Orthorhombic FrK3Cl4 from first principles

The starting structure is a guess, made by putting other elements into another crystal's structure, with its cell estimated from like compounds, by learned potentials and a fit to DFT's volumes.

How was it computed?
Our DFT code relaxed the cell in HSE06, with our DFT code's soft PAW datasets, plane waves to 480 eV, Gaussian smearing of 0.02 eV. A copy was also relaxed with r2SCAN (our DFT code) and r2SCAN+SOC (our DFT code).

Computing times, on virtual CPUs of a shared AMD EPYC server
Method | k-points | One run
HSE06 (our DFT code) | 3×3×5 | 41 s on 2 CPUs
r2SCAN (our DFT code) | 3×3×5 | 28 s on 1 CPU
r2SCAN+SOC (our DFT code) | 3×3×5 | 42 s on 2 CPUs
rMGGAC (VASP) | 3×3×5 | not given
HISS+SOC (our DFT code) | 2×2×4 | 4.4 min on 6 CPUs
HSE06+BSE (VASP) | 3×3×6 | not given
One run is the wall time to compute the 8-atom cell from scratch, at fixed geometry with those k-points, plus any analysis of its bands, orbitals and charges, which differs between methods. Semilocal runs correct the energies, forces and stresses of HISS+SOC (our DFT code) for a coarse k-mesh, and a single run's time leaves them out. The time of a method with +BSE in its name includes its semilocal bands and screening, but not the run whose gap it borrows.

Where are the atoms?
data_FrK3Cl4
_symmetry_space_group_name_H-M 'Cmmm'
_symmetry_Int_Tables_number 65
_cell_length_a 9.348
_cell_length_b 13.178
_cell_length_c 4.636
_cell_angle_alpha 90
_cell_angle_beta 90
_cell_angle_gamma 90
loop_
_atom_site_label
_atom_site_fract_x
_atom_site_fract_y
_atom_site_fract_z
Cl1 0.2726 0 0.5
Cl2 0 0.2606 0
K1 0 0.5 0
K2 0.25 0.25 0.5
Fr1 0 0 0

Fr has 6 Cl at 3.43 to 3.44 Å; K has 6 Cl at 3.14 to 3.30 Å.

What is known of its stability?
At 0 K, HSE06 finds no imaginary vibration at the zone centre.

What does the calculation predict?
Property | Method and value
Band gap (eV) | HSE06 gives 5.92, r2SCAN gives 5.28, r2SCAN+SOC gives 5.20
Formation energy (eV/atom) | HSE06 gives −2.040, r2SCAN gives −2.190, r2SCAN+SOC gives −2.191
Volume per atom (Å³) | HSE06 gives 35.69, r2SCAN gives 34.96, r2SCAN+SOC gives 34.92
Harmonic-mean electron mass (m_e) | r2SCAN gives 0.432, r2SCAN+SOC gives 0.432

In HSE06 the gap is direct. Excitons were added by the Bethe-Salpeter equation (HSE06+BSE, in VASP), on PBEsol bands moved rigidly to the gap of HSE06. In tests, such excitons' binding energies lay up to 35% above those of published calculations. The ions are held still. In a polar crystal their screening weakens the real binding, at times severalfold if it is well under 1 eV. The equation's k-mesh and limited bands can put its refractive index 5% off, or 10% near the absorption edge. HSE06's gap is often 1 to 3 eV too narrow in a wide-gap crystal, and about 1 eV in a thin film, which puts the excitons too low by as much, and an index up to 15% too high. In HSE06+BSE, the lowest direct exciton's binding energy is 0.99 eV, the lowest bright exciton's energy is 4.92 eV and the mean refractive index at 589 nm is 1.71. The binding energy counts from the smallest direct gap, and that exciton is bright.